Relaxed crystal structures

TlAg2I3 (P-4m2), relaxed in r2SCAN+rVV10:
{"group": "P-4m2", "cell": {"a": 4.354, "c": 11.113}, "sites": [["Tl", "1a", 0, 0, 0], ["Ag", "2g", 0, 0.5, 0.3397], ["I", "1d", 0, 0, 0.5], ["I", "2f", 0.5, 0.5, 0.1782]]}

CaAgI3 (P-3m1), relaxed in r2SCAN+rVV10:
{"group": "P-3m1", "cell": {"a": 4.458, "c": 21.426}, "sites": [["Ca", "2c", 0, 0, 0.163], ["Ag", "2d", "1/3", "2/3", 0.5358], ["I", "2d", "1/3", "2/3", 0.0801], ["I", "2d", "1/3", "2/3", 0.7541], ["I", "2d", "1/3", "2/3", 0.4023]]}

CaAgI3 (P-3m1), relaxed in r2SCAN:
{"group": "P-3m1", "cell": {"a": 4.516, "c": 22.21}, "sites": [["Ca", "2c", 0, 0, 0.1633], ["Ag", "2d", "1/3", "2/3", 0.5356], ["I", "2d", "1/3", "2/3", 0.0839], ["I", "2d", "1/3", "2/3", 0.7573], ["I", "2d", "1/3", "2/3", 0.4063]]}

CaAgI3 (C2/m), relaxed in r2SCAN+rVV10:
{"group": "C2/m", "cell": {"a": 7.825, "b": 13.555, "c": 7.522, "beta": 110.95}, "sites": [["Ca", "4g", 0, 0.3335, 0], ["Ag", "4i", 0.0679, 0, 0.2117], ["I", "4i", 0.7351, 0, 0.2661], ["I", "8j", 0.2617, 0.1749, 0.2548]]}

CaAgI3 (R-3m), relaxed in r2SCAN+rVV10:
{"group": "R-3m", "cell": {"a": 4.461, "c": 64.245}, "sites": [["Ca", "6c", 0, 0, 0.0543], ["Ag", "6c", 0, 0, 0.1787], ["I", "6c", 0, 0, 0.3066], ["I", "6c", 0, 0, 0.4153], ["I", "6c", 0, 0, 0.1342]]}
